Relaxed point defects in Bi4GeSe7 (P-3m1)

Each is one defect in a periodic cell, named by the atoms that it adds and removes. Nearby atoms may have rearranged, and its site needn't be the most stable one. Unless it was free, the lattice is the bulk crystal's, which may come from another functional.

Pb in place of one Bi atom (Bi63Ge16PbSe112, charge -1), relaxed in r2SCAN+rVV10:
192
Lattice="16.454 0 0 8.227 14.2496 0 0 0 22.8265" pbc="T T T"
Ge 4.091 0.014 0.02
Ge 12.364 0.015 0.019
Ge 16.462 0.019 0.023
Ge 6.165 3.551 0
Ge 10.289 3.552 -0.001
Ge 14.413 3.557 0.023
Ge 18.495 3.56 0.02
Ge 12.353 7.126 0
Ge 16.454 7.097 0.022
Ge 20.556 7.127 0.001
Ge 10.292 10.697 0
Ge 14.398 10.686 -0.001
Ge 22.619 10.699 -0.001
Se 2.086 1.167 1.517
Se 6.172 1.18 1.533
Se 10.275 1.18 1.533
Se 14.363 1.168 1.519
Se 8.224 4.749 1.542
Se 12.339 4.747 1.55
Se 16.45 4.786 1.518
Se 6.167 8.311 1.541
Se 10.281 8.311 1.54
Se 14.398 8.319 1.534
Se 18.504 8.319 1.533
Se 8.224 11.876 1.55
Se 12.346 11.872 1.533
Se 16.45 11.873 1.548
Se 20.556 11.873 1.534
Se 4.109 4.748 1.55
Bi 4.099 2.395 3.546
Bi 8.228 2.371 3.497
Bi 12.359 2.392 3.544
Bi 6.172 5.94 3.508
Bi 10.282 5.937 3.509
Bi 14.387 5.914 3.548
Bi 18.522 5.913 3.547
Bi 8.229 9.496 3.509
Bi 12.344 9.5 3.497
Bi 16.455 9.488 3.503
Bi 20.566 9.5 3.497
Bi 10.26 13.065 3.546
Bi 14.388 13.068 3.503
Bi 18.521 13.068 3.501
Bi 22.651 13.066 3.545
Pb 16.456 2.376 3.578
Se 4.103 -0.001 5.09
Se 2.152 3.615 5.143
Se 6.181 3.561 5.076
Se 10.266 3.56 5.076
Se 14.298 3.615 5.142
Se 4.119 7.132 5.079
Se 8.223 7.12 5.077
Se 12.327 7.131 5.077
Se 16.45 7.113 5.09
Se 6.162 10.669 5.077
Se 10.286 10.669 5.078
Se 14.394 10.684 5.067
Se 18.506 10.684 5.067
Se 8.225 14.137 5.139
Se 16.45 14.242 5.067
Se 20.569 14.248 5.089
Se 2.061 1.192 7.894
Se 6.175 1.194 7.898
Se 10.285 1.194 7.898
Se 14.4 1.192 7.894
Se 4.132 4.764 7.905
Se 8.23 4.759 7.905
Se 12.329 4.763 7.905
Se 16.457 4.756 7.894
Se 6.176 8.316 7.905
Se 10.283 8.316 7.906
Se 14.399 8.318 7.898
Se 18.515 8.318 7.898
Se 8.23 11.861 7.907
Se 12.344 11.878 7.898
Se 16.457 11.88 7.898
Se 20.571 11.878 7.898
Bi 4.118 2.381 9.468
Bi 8.23 2.38 9.47
Bi 12.342 2.38 9.468
Bi 16.457 2.378 9.464
Bi 6.175 5.942 9.483
Bi 10.285 5.942 9.482
Bi 14.398 5.941 9.468
Bi 18.516 5.941 9.468
Bi 8.229 9.5 9.483
Bi 12.342 9.502 9.47
Bi 16.456 9.503 9.47
Bi 20.572 9.502 9.471
Bi 10.286 13.064 9.468
Bi 14.401 13.065 9.469
Bi 18.513 13.065 9.469
Bi 22.628 13.063 9.468
Se 0 0 11.41
Se 4.113 0.001 11.41
Se 8.227 -0.001 11.413
Se 12.341 0.001 11.41
Se 2.057 3.563 11.41
Se 6.17 3.559 11.416
Se 10.284 3.559 11.416
Se 14.398 3.563 11.41
Se 8.227 7.125 11.434
Se 12.344 7.127 11.416
Se 16.454 7.124 11.41
Se 20.564 7.127 11.416
Se 10.287 10.69 11.416
Se 14.399 10.689 11.413
Se 18.509 10.689 11.413
Se 22.621 10.689 11.416
Bi 2.054 1.185 13.356
Bi 6.168 1.183 13.36
Bi 10.281 1.183 13.36
Bi 14.395 1.185 13.356
Bi 4.111 4.747 13.359
Bi 8.225 4.748 13.363
Bi 12.339 4.747 13.359
Bi 16.452 4.747 13.356
Bi 6.168 8.31 13.363
Bi 10.281 8.309 13.363
Bi 14.396 8.311 13.359
Bi 18.507 8.311 13.36
Bi 8.225 11.872 13.359
Bi 12.34 11.872 13.36
Bi 16.451 11.872 13.361
Bi 20.563 11.872 13.36
Se 4.11 2.37 14.929
Se 8.224 2.365 14.932
Se 12.339 2.37 14.929
Se 16.451 2.37 14.928
Se 6.165 5.931 14.932
Se 10.284 5.931 14.933
Se 14.396 5.932 14.928
Se 18.507 5.932 14.929
Se 8.224 9.498 14.933
Se 12.342 9.498 14.931
Se 16.451 9.495 14.932
Se 20.56 9.497 14.932
Se 10.281 13.059 14.929
Se 14.395 13.057 14.932
Se 18.507 13.057 14.932
Se 22.622 13.059 14.929
Se 0.004 0.008 17.744
Se 4.115 0.007 17.738
Se 8.232 0.013 17.734
Se 12.349 0.008 17.739
Se 2.059 3.567 17.744
Se 6.177 3.57 17.741
Se 10.284 3.57 17.741
Se 14.403 3.568 17.744
Se 4.12 7.133 17.741
Se 8.232 7.13 17.738
Se 12.343 7.134 17.74
Se 16.458 7.126 17.739
Se 6.174 10.688 17.741
Se 10.29 10.689 17.74
Se 14.396 10.688 17.735
Se 18.52 10.686 17.736
Bi 2.061 1.186 19.314
Bi 6.174 1.181 19.312
Bi 10.28 1.183 19.312
Bi 14.392 1.187 19.315
Bi 4.115 4.753 19.313
Bi 8.227 4.753 19.308
Bi 12.339 4.754 19.313
Bi 16.454 4.757 19.315
Bi 6.171 8.313 19.308
Bi 10.284 8.315 19.307
Bi 14.404 8.32 19.314
Bi 18.506 8.32 19.313
Bi 8.227 11.875 19.313
Bi 12.35 11.877 19.312
Bi 16.455 11.878 19.324
Bi 20.56 11.878 19.314
Se 4.122 2.382 21.268
Se 8.231 2.384 21.269
Se 12.341 2.382 21.268
Se 16.459 2.378 21.283
Se 6.174 5.939 21.276
Se 10.288 5.94 21.275
Se 14.394 5.939 21.268
Se 18.521 5.938 21.271
Se 8.231 9.502 21.275
Se 12.339 9.498 21.269
Se 16.458 9.514 21.251
Se 20.578 9.499 21.27
Se 10.285 13.058 21.269
Se 14.413 13.057 21.251
Se 18.504 13.058 21.25
Se 22.63 13.058 21.268
Ge 8.226 -0.001 22.823
Ge 8.227 7.125 22.822
Ge 18.511 10.688 22.823

Pb in place of one Bi atom (Bi63Ge16PbSe112, charge +1), relaxed in r2SCAN+rVV10:
192
Lattice="16.454 0 0 8.227 14.2496 0 0 0 22.8265" pbc="T T T"
Ge 0.024 0.017 0.007
Ge 4.14 0.014 0.012
Ge 8.247 0.014 0.019
Ge 12.354 0.009 0.015
Ge 2.08 3.573 0.005
Ge 6.189 3.575 0.014
Ge 10.304 3.571 0.013
Ge 14.423 3.57 0.013
Ge 4.135 7.133 0.014
Ge 8.246 7.135 0.011
Ge 12.364 7.136 0.012
Ge 16.479 7.136 0.011
Ge 6.19 10.701 0.015
Ge 10.304 10.701 0.014
Ge 14.424 10.702 0.014
Ge 18.535 10.696 0.018
Se 2.117 1.174 1.525
Se 14.375 1.175 1.534
Se 16.473 4.8 1.525
Se 14.425 8.325 1.547
Se 12.366 11.888 1.548
Se 6.183 1.19 1.556
Se 10.302 1.189 1.557
Se 4.124 4.752 1.56
Se 8.242 4.754 1.562
Se 12.363 4.752 1.557
Se 6.185 8.318 1.563
Se 10.3 8.319 1.56
Se 18.523 8.319 1.555
Se 8.243 11.888 1.557
Se 16.478 11.885 1.555
Se 20.579 11.885 1.557
Bi 4.135 2.397 3.55
Bi 8.252 2.378 3.528
Bi 12.367 2.396 3.543
Pb 16.48 2.38 3.458
Bi 6.194 5.946 3.531
Bi 10.306 5.944 3.529
Bi 14.413 5.943 3.535
Bi 18.545 5.937 3.55
Bi 8.25 9.509 3.526
Bi 12.365 9.505 3.526
Bi 16.473 9.508 3.535
Bi 20.587 9.509 3.526
Bi 10.3 13.064 3.536
Bi 14.421 13.065 3.535
Bi 18.533 13.071 3.538
Bi 22.661 13.065 3.545
Se 0.028 0.008 5.088
Se 4.13 0.005 5.1
Se 8.241 0.006 5.103
Se 12.366 0.011 5.101
Se 2.06 3.562 5.101
Se 6.197 3.569 5.108
Se 10.294 3.57 5.105
Se 14.428 3.575 5.085
Se 4.135 7.138 5.108
Se 8.244 7.132 5.098
Se 12.355 7.133 5.101
Se 16.47 7.13 5.1
Se 6.183 10.688 5.104
Se 10.306 10.689 5.099
Se 14.409 10.689 5.102
Se 18.528 10.69 5.101
Se 2.061 1.186 7.902
Se 6.173 1.186 7.901
Se 10.288 1.187 7.902
Se 14.401 1.188 7.901
Se 4.102 4.741 7.881
Se 8.23 4.746 7.89
Se 12.355 4.744 7.89
Se 16.456 4.752 7.902
Se 6.169 8.315 7.891
Se 10.291 8.315 7.896
Se 14.401 8.312 7.901
Se 18.512 8.313 7.9
Se 8.231 11.886 7.895
Se 12.344 11.875 7.902
Se 16.458 11.875 7.901
Se 20.571 11.877 7.903
Bi 4.114 2.375 9.471
Bi 8.229 2.374 9.474
Bi 12.345 2.375 9.475
Bi 16.456 2.377 9.476
Bi 6.168 5.937 9.453
Bi 10.286 5.936 9.46
Bi 14.401 5.94 9.474
Bi 18.511 5.939 9.47
Bi 8.226 9.503 9.462
Bi 12.344 9.503 9.475
Bi 16.456 9.503 9.473
Bi 20.567 9.504 9.474
Bi 10.287 13.067 9.476
Bi 14.4 13.065 9.474
Bi 18.512 13.065 9.475
Bi 22.625 13.069 9.476
Se 0.001 0.002 11.417
Se 4.114 0.003 11.413
Se 8.229 0.003 11.412
Se 12.342 0.002 11.415
Se 2.057 3.563 11.415
Se 6.174 3.571 11.409
Se 10.285 3.568 11.411
Se 14.399 3.563 11.416
Se 4.122 7.123 11.408
Se 8.227 7.125 11.395
Se 12.336 7.122 11.411
Se 16.456 7.123 11.412
Se 6.175 10.687 11.412
Se 10.28 10.684 11.412
Se 14.397 10.687 11.414
Se 18.514 10.687 11.413
Bi 2.055 1.187 13.36
Bi 6.167 1.189 13.355
Bi 10.282 1.188 13.357
Bi 14.397 1.186 13.36
Bi 4.113 4.749 13.357
Bi 12.34 4.749 13.36
Bi 16.454 4.747 13.36
Bi 8.226 4.753 13.356
Bi 6.172 8.308 13.355
Bi 10.282 8.31 13.357
Bi 14.396 8.309 13.358
Bi 18.512 8.307 13.355
Bi 8.227 11.872 13.359
Bi 12.338 11.873 13.358
Bi 16.453 11.873 13.354
Bi 20.568 11.871 13.357
Se 4.114 2.377 14.93
Se 8.224 2.381 14.928
Se 12.338 2.376 14.93
Se 16.453 2.376 14.934
Se 6.169 5.938 14.931
Se 10.282 5.938 14.932
Se 14.396 5.939 14.932
Se 18.512 5.939 14.931
Se 8.225 9.499 14.931
Se 12.337 9.499 14.93
Se 16.455 9.5 14.926
Se 20.569 9.497 14.928
Se 10.283 13.062 14.932
Se 14.397 13.065 14.927
Se 18.51 13.063 14.929
Se 22.622 13.061 14.93
Se 0.02 0.01 17.746
Se 4.137 0.013 17.739
Se 8.25 0.021 17.748
Se 12.357 0.012 17.747
Se 2.083 3.582 17.744
Se 14.415 3.58 17.747
Se 16.475 7.144 17.743
Se 14.413 10.698 17.745
Se 18.539 10.7 17.749
Se 6.19 3.577 17.756
Se 10.314 3.579 17.758
Se 4.136 7.139 17.757
Se 8.247 7.137 17.762
Se 12.354 7.132 17.755
Se 6.199 10.706 17.758
Se 10.292 10.7 17.754
Bi 2.075 1.202 19.31
Bi 6.186 1.196 19.317
Bi 10.301 1.2 19.322
Bi 14.413 1.201 19.316
Bi 4.129 4.762 19.323
Bi 8.247 4.761 19.331
Bi 12.363 4.76 19.33
Bi 16.472 4.765 19.312
Bi 6.189 8.327 19.333
Bi 10.3 8.325 19.332
Bi 14.41 8.324 19.314
Bi 18.525 8.326 19.319
Bi 8.244 11.895 19.33
Bi 12.354 11.885 19.31
Bi 16.47 11.888 19.315
Bi 20.586 11.887 19.32
Se 4.134 2.381 21.294
Se 8.244 2.378 21.293
Se 12.36 2.375 21.295
Se 16.479 2.389 21.282
Se 6.192 5.951 21.289
Se 10.307 5.951 21.292
Se 14.434 5.959 21.296
Se 18.526 5.953 21.295
Se 8.249 9.517 21.292
Se 12.376 9.523 21.291
Se 16.472 9.524 21.287
Se 20.579 9.516 21.294
Se 10.317 13.091 21.3
Se 14.427 13.068 21.286
Se 18.516 13.067 21.286
Se 22.634 13.087 21.299

Pb in place of one Bi atom (Bi63Ge16PbSe112, atomic moments summing to 0.7 μB), relaxed in r2SCAN+rVV10:
192
Lattice="16.454 0 0 8.227 14.2496 0 0 0 22.8265" pbc="T T T"
Ge 0.008 0.012 0.005
Ge 4.099 0.017 0.017
Ge 8.231 0.003 0.001
Ge 12.362 0.013 0.017
Ge 6.17 3.56 0
Ge 10.293 3.558 0.001
Ge 14.406 3.562 0.006
Ge 18.509 3.566 0.004
Ge 12.355 7.128 -0.002
Ge 16.461 7.103 0.016
Ge 20.566 7.127 0.001
Ge 10.294 10.698 0
Ge 14.408 10.692 -0.001
Ge 18.515 10.689 0.003
Ge 22.625 10.698 0.001
Se 2.097 1.166 1.518
Se 6.17 1.185 1.543
Se 10.282 1.183 1.544
Se 14.358 1.166 1.52
Se 8.227 4.748 1.548
Se 12.344 4.748 1.548
Se 16.456 4.794 1.516
Se 6.169 8.311 1.548
Se 10.285 8.312 1.546
Se 14.403 8.318 1.538
Se 18.508 8.314 1.542
Se 8.228 11.877 1.548
Se 12.349 11.876 1.538
Se 20.563 11.875 1.542
Se 4.11 4.748 1.55
Se 16.458 11.877 1.55
Bi 4.109 2.392 3.543
Bi 8.231 2.375 3.51
Bi 12.354 2.393 3.539
Pb 16.458 2.377 3.516
Bi 6.178 5.942 3.515
Bi 10.285 5.941 3.512
Bi 14.393 5.929 3.536
Bi 18.524 5.924 3.543
Bi 8.231 9.5 3.511
Bi 12.346 9.504 3.508
Bi 16.458 9.498 3.517
Bi 20.57 9.505 3.51
Bi 10.276 13.062 3.536
Bi 14.397 13.067 3.517
Bi 18.519 13.067 3.519
Bi 22.646 13.065 3.538
Se 12.347 0 5.093
Se 2.094 3.582 5.117
Se 6.18 3.562 5.09
Se 10.274 3.562 5.087
Se 14.358 3.59 5.109
Se 4.12 7.13 5.089
Se 8.228 7.123 5.084
Se 12.336 7.13 5.083
Se 16.454 7.12 5.094
Se 6.168 10.675 5.085
Se 10.288 10.675 5.084
Se 14.396 10.684 5.082
Se 18.511 10.683 5.083
Se 8.234 14.197 5.108
Se 12.338 14.247 5.094
Se 16.454 14.247 5.083
Se 2.059 1.192 7.894
Se 6.174 1.192 7.895
Se 10.287 1.193 7.897
Se 14.402 1.194 7.894
Se 4.115 4.755 7.888
Se 8.231 4.754 7.891
Se 12.344 4.755 7.894
Se 16.457 4.755 7.892
Se 6.173 8.319 7.893
Se 10.288 8.318 7.897
Se 14.4 8.319 7.896
Se 18.514 8.319 7.895
Se 8.23 11.88 7.896
Se 12.344 11.88 7.897
Se 16.457 11.881 7.898
Se 20.571 11.881 7.897
Bi 4.116 2.376 9.465
Bi 8.23 2.376 9.469
Bi 12.345 2.376 9.468
Bi 16.457 2.377 9.469
Bi 6.172 5.938 9.459
Bi 10.286 5.937 9.465
Bi 14.401 5.939 9.467
Bi 18.513 5.939 9.464
Bi 8.229 9.501 9.467
Bi 12.343 9.502 9.47
Bi 16.457 9.502 9.469
Bi 20.57 9.502 9.468
Bi 10.287 13.064 9.469
Bi 14.4 13.064 9.469
Bi 18.514 13.065 9.469
Bi 22.627 13.065 9.468
Se 0 0.001 11.41
Se 4.113 0.001 11.409
Se 8.227 0.001 11.41
Se 12.341 0.001 11.41
Se 2.057 3.562 11.409
Se 6.171 3.565 11.407
Se 10.285 3.563 11.409
Se 14.398 3.562 11.41
Se 4.116 7.124 11.407
Se 8.226 7.123 11.406
Se 12.339 7.124 11.409
Se 16.455 7.124 11.408
Se 6.171 10.688 11.409
Se 10.282 10.687 11.41
Se 14.397 10.687 11.41
Se 18.511 10.688 11.409
Bi 2.054 1.186 13.353
Bi 6.167 1.188 13.351
Bi 10.28 1.187 13.354
Bi 14.394 1.186 13.353
Bi 4.111 4.748 13.351
Bi 8.224 4.749 13.351
Bi 12.337 4.749 13.354
Bi 16.451 4.748 13.353
Bi 6.168 8.309 13.351
Bi 10.281 8.31 13.352
Bi 14.394 8.311 13.353
Bi 18.509 8.31 13.351
Bi 8.224 11.872 13.354
Bi 12.337 11.873 13.354
Bi 16.451 11.873 13.353
Bi 20.565 11.872 13.354
Se 4.111 2.371 14.925
Se 8.223 2.371 14.925
Se 12.337 2.369 14.926
Se 16.451 2.37 14.926
Se 6.167 5.932 14.924
Se 10.28 5.931 14.925
Se 14.394 5.932 14.926
Se 18.51 5.932 14.924
Se 8.224 9.494 14.925
Se 12.337 9.494 14.925
Se 16.452 9.493 14.924
Se 20.566 9.493 14.924
Se 10.281 13.057 14.926
Se 14.394 13.058 14.924
Se 18.508 13.057 14.926
Se 22.62 13.056 14.926
Se 0.008 0.005 17.739
Se 4.124 0.008 17.736
Se 8.235 0.018 17.734
Se 12.345 0.005 17.74
Se 2.069 3.572 17.737
Se 6.18 3.572 17.744
Se 10.293 3.57 17.745
Se 14.403 3.571 17.739
Se 4.125 7.132 17.743
Se 8.235 7.131 17.746
Se 12.344 7.129 17.742
Se 16.463 7.134 17.734
Se 6.181 10.696 17.745
Se 10.287 10.692 17.742
Se 14.395 10.689 17.73
Se 18.529 10.689 17.734
Bi 2.064 1.189 19.304
Bi 6.178 1.184 19.309
Bi 10.284 1.183 19.311
Bi 14.4 1.188 19.306
Bi 4.12 4.753 19.311
Bi 8.234 4.75 19.314
Bi 12.346 4.752 19.313
Bi 16.46 4.755 19.303
Bi 6.175 8.317 19.314
Bi 10.29 8.315 19.313
Bi 14.403 8.32 19.305
Bi 18.513 8.321 19.307
Bi 8.232 11.877 19.314
Bi 12.349 11.875 19.304
Bi 16.458 11.875 19.32
Bi 20.567 11.875 19.311
Se 4.119 2.38 21.277
Se 8.233 2.376 21.278
Se 12.351 2.377 21.278
Se 16.462 2.38 21.275
Se 6.177 5.942 21.277
Se 10.293 5.942 21.278
Se 14.409 5.941 21.278
Se 18.517 5.94 21.278
Se 8.235 9.506 21.278
Se 12.355 9.508 21.275
Se 16.461 9.52 21.259
Se 20.571 9.505 21.277
Se 10.293 13.072 21.278
Se 14.418 13.058 21.259
Se 18.5 13.056 21.26
Se 22.631 13.07 21.278
Ge 8.231 7.127 22.823

One interstitial Cl atom (Bi28ClGe7Se49, charge -1), relaxed in r2SCAN+rVV10:
85
Lattice="8.2271 7.1249 0 10.2839 -3.5624 0 2.0568 3.5624 -22.8264" pbc="T T T"
Se 10.276 1.144 -21.47
Se 12.405 4.734 -21.444
Se 10.269 8.248 -21.444
Se 14.373 8.315 -21.441
Se 16.461 4.649 -21.315
Se 4.189 4.785 -21.308
Se 8.122 4.758 -21.298
Bi 4.094 2.315 -19.474
Bi 8.243 2.267 -19.465
Bi 12.276 2.392 -19.466
Bi 10.338 5.913 -19.484
Bi 14.385 5.944 -19.461
Bi 18.596 5.938 -19.458
Bi 6.173 5.899 -19.113
Se 12.381 0.016 -17.866
Se 6.175 3.248 -17.904
Se 10.227 3.519 -17.868
Se 14.149 3.654 -17.901
Se 16.499 7.025 -17.865
Se 12.332 7.095 -17.869
Se 8.485 7.196 -17.909
Cl 6.172 5.93 -16.325
Se 10.294 1.21 -14.783
Se 6.134 1.281 -14.778
Se 12.4 4.785 -14.775
Se 10.252 8.287 -14.777
Se 14.154 1.099 -14.733
Se 8.469 4.655 -14.738
Se 16.447 5.04 -14.741
Bi 6.168 5.962 -13.515
Bi 4.054 2.37 -13.176
Bi 8.242 2.359 -13.186
Bi 12.298 2.4 -13.166
Bi 10.339 5.927 -13.168
Bi 14.388 6.023 -13.174
Bi 18.533 5.983 -13.179
Se 6.163 3.64 -11.361
Se 14.468 3.552 -11.368
Se 8.166 7.094 -11.36
Se 8.25 0.004 -11.223
Se 12.335 0.033 -11.217
Se 10.252 3.562 -11.216
Se 12.344 7.145 -11.193
Bi 2.039 1.18 -9.359
Bi 6.172 1.216 -9.365
Bi 14.416 1.211 -9.388
Bi 12.361 4.747 -9.36
Bi 16.459 4.74 -9.386
Bi 8.21 4.761 -9.381
Bi 10.279 1.194 -9.296
Se 10.266 -1.226 -7.77
Se 4.087 2.375 -7.811
Se 8.208 2.395 -7.766
Se 12.371 2.368 -7.776
Se 6.165 5.936 -7.784
Se 10.296 5.897 -7.803
Se 14.41 5.948 -7.804
Se 4.108 0.019 -5.158
Se 8.232 0.021 -5.15
Se 12.341 0.019 -5.154
Se 6.167 3.585 -5.156
Se 10.287 3.585 -5.151
Se 14.389 3.589 -5.15
Se 8.237 7.128 -5.149
Bi 2.062 1.178 -3.584
Bi 6.166 1.199 -3.585
Bi 10.277 1.193 -3.575
Bi 14.385 1.187 -3.592
Bi 12.33 4.748 -3.575
Bi 8.228 4.753 -3.571
Bi 16.449 4.753 -3.572
Se 12.358 2.382 -1.651
Se 10.27 5.951 -1.653
Se 6.197 -1.192 -1.63
Se 10.259 -1.179 -1.622
Se 8.223 2.344 -1.639
Se 4.124 2.372 -1.648
Se 16.47 2.386 -1.623
Ge 8.22 -0.036 -0.145
Ge 10.298 3.543 -0.133
Ge 14.411 3.557 -0.112
Ge 18.486 3.554 -0.13
Ge 12.39 -0.022 -0.018
Ge 4.095 0.055 -0.005
Ge 6.12 3.5 -0.02

One interstitial Cl atom (Bi28ClGe7Se49, charge +1), relaxed in r2SCAN+rVV10:
85
Lattice="8.2271 7.1249 0 10.2839 -3.5624 0 2.0568 3.5624 -22.8264" pbc="T T T"
Se 8.272 4.679 -21.381
Se 14.363 8.445 -21.448
Se 16.469 4.625 -21.25
Se 4.178 4.655 -21.256
Se 12.423 4.711 -21.346
Se 10.372 8.221 -21.331
Se 10.627 1.243 -21.178
Bi 14.653 6.055 -19.638
Bi 6.453 5.763 -19.458
Bi 8.35 2.28 -19.396
Bi 4.22 2.452 -19.442
Bi 10.347 5.883 -19.356
Bi 18.688 5.909 -19.305
Bi 12.38 2.451 -19.223
Se 12.4 -0.033 -17.755
Se 6.343 3.374 -17.841
Se 10.203 3.483 -17.763
Se 8.324 7.034 -17.787
Se 16.583 7.033 -17.836
Se 12.195 7.013 -17.614
Cl 14.89 2.658 -17.535
Se 13.451 4.942 -17.482
Se 6.07 1.14 -14.875
Se 10.208 1.158 -14.865
Se 8.133 4.73 -14.866
Se 16.349 4.715 -14.876
Se 14.265 1.116 -14.774
Se 10.188 8.268 -14.843
Se 12.162 4.687 -14.699
Bi 4.009 2.304 -13.257
Bi 8.12 2.327 -13.326
Bi 6.058 5.886 -13.293
Bi 14.305 5.892 -13.266
Bi 18.396 5.89 -13.317
Bi 12.216 2.289 -13.181
Bi 10.13 5.903 -13.209
Se 8.137 -0.044 -11.353
Se 6.094 3.511 -11.353
Se 12.25 -0.095 -11.321
Se 10.17 3.505 -11.313
Se 14.315 3.512 -11.337
Se 8.103 7.096 -11.307
Se 12.256 7.052 -11.32
Bi 1.973 1.117 -9.388
Bi 6.095 1.134 -9.417
Bi 10.201 1.124 -9.395
Bi 14.323 1.126 -9.409
Bi 8.131 4.703 -9.4
Bi 12.257 4.692 -9.398
Bi 16.367 4.711 -9.399
Se 10.203 -1.264 -7.823
Se 4.04 2.307 -7.839
Se 8.149 2.306 -7.841
Se 12.266 2.292 -7.837
Se 16.36 2.318 -7.831
Se 10.201 5.849 -7.823
Se 14.305 5.887 -7.829
Se 4.146 0.006 -5.152
Se 12.356 0.009 -5.152
Se 6.213 3.551 -5.153
Se 8.274 0.015 -5.129
Se 10.308 3.553 -5.146
Se 14.446 3.595 -5.147
Se 8.284 7.124 -5.138
Bi 2.129 1.177 -3.586
Bi 6.211 1.214 -3.579
Bi 10.328 1.176 -3.64
Bi 14.461 1.186 -3.593
Bi 8.286 4.74 -3.592
Bi 16.518 4.729 -3.578
Bi 12.408 4.776 -3.598
Se 6.212 -1.266 -1.598
Se 10.348 -1.217 -1.577
Se 4.176 2.429 -1.631
Se 8.228 2.357 -1.597
Se 12.496 2.374 -1.563
Se 16.471 2.372 -1.59
Se 10.307 5.922 -1.639
Ge 14.458 3.548 -0.259
Ge 4.198 -0.025 -0.073
Ge 12.493 0.113 -0.078
Ge 6.325 3.467 -0.133
Ge 8.537 -0.056 -0.045
Ge 0.128 0.036 -0.015
Ge 10.303 3.676 -0.005

One interstitial Cl atom (Bi28ClGe7Se49, atomic moments summing to 0.7 μB), relaxed in r2SCAN+rVV10:
85
Lattice="8.2271 7.1249 0 10.2839 -3.5624 0 2.0568 3.5624 -22.8264" pbc="T T T"
Ge 14.378 3.649 -22.773
Ge 6.144 3.663 -22.758
Ge 10.26 3.681 -22.751
Ge 8.185 7.209 -22.76
Ge 12.312 7.211 -22.751
Ge 16.434 7.201 -22.76
Ge 12.314 0.093 -22.736
Se 10.255 1.229 -21.208
Se 4.077 4.792 -21.215
Se 8.196 4.794 -21.221
Se 12.311 4.797 -21.218
Se 16.43 4.792 -21.21
Se 10.248 8.351 -21.221
Se 14.35 8.355 -21.217
Bi 4.101 2.412 -19.273
Bi 8.209 2.412 -19.267
Bi 12.325 2.412 -19.26
Bi 6.156 5.979 -19.252
Bi 10.269 5.981 -19.257
Bi 14.383 5.983 -19.263
Bi 18.493 5.983 -19.266
Se 12.323 0.015 -17.696
Se 6.149 3.568 -17.698
Se 10.257 3.573 -17.696
Se 14.381 3.576 -17.691
Se 8.207 7.138 -17.688
Se 12.319 7.139 -17.694
Se 16.432 7.138 -17.691
Se 10.324 1.118 -15.065
Se 8.213 4.662 -15.051
Se 12.355 4.691 -15.073
Se 6.187 1.095 -15.031
Se 4.172 4.664 -15.045
Se 16.486 4.679 -15.017
Se 10.319 8.267 -15.043
Bi 4.132 2.284 -13.472
Bi 8.283 2.267 -13.528
Bi 12.386 2.294 -13.488
Bi 6.186 5.849 -13.455
Bi 10.312 5.829 -13.502
Bi 14.405 5.828 -13.465
Bi 18.561 5.854 -13.463
Se 8.213 -0.152 -11.575
Se 10.38 3.447 -11.628
Se 12.4 -0.022 -11.529
Se 6.261 3.431 -11.51
Se 14.414 3.448 -11.481
Se 8.257 7.035 -11.537
Se 12.289 6.994 -11.548
Bi 8.385 4.633 -9.672
Bi 6.155 0.96 -9.601
Bi 10.19 1.06 -9.645
Bi 2.072 1.154 -9.611
Bi 4.388 4.55 -9.628
Bi 16.503 4.626 -9.596
Bi 12.301 4.667 -9.532
Se 8.131 2.219 -8.078
Se 6.447 5.766 -8.103
Se 10.303 -1.25 -8.007
Se 4.196 2.187 -8.045
Se 14.417 5.744 -7.976
Se 10.295 5.96 -8.029
Se 11.285 2.726 -7.744
Cl 13.789 1.934 -7.315
Se 4.061 0.097 -5.011
Se 8.196 0.106 -5.017
Se 12.257 0.098 -4.987
Se 6.133 3.685 -5.018
Se 8.158 7.232 -5
Se 10.203 3.729 -4.898
Se 14.367 3.766 -4.879
Bi 6.124 1.298 -3.474
Bi 1.994 1.291 -3.448
Bi 10.225 1.292 -3.41
Bi 14.344 1.296 -3.442
Bi 8.146 4.876 -3.389
Bi 16.429 4.893 -3.38
Bi 12.286 4.904 -3.337
Se 6.139 -1.079 -1.455
Se 10.289 -1.084 -1.451
Se 8.173 2.448 -1.47
Se 4.082 2.457 -1.492
Se 12.313 2.451 -1.473
Se 16.371 2.472 -1.451
Se 10.224 6.038 -1.443
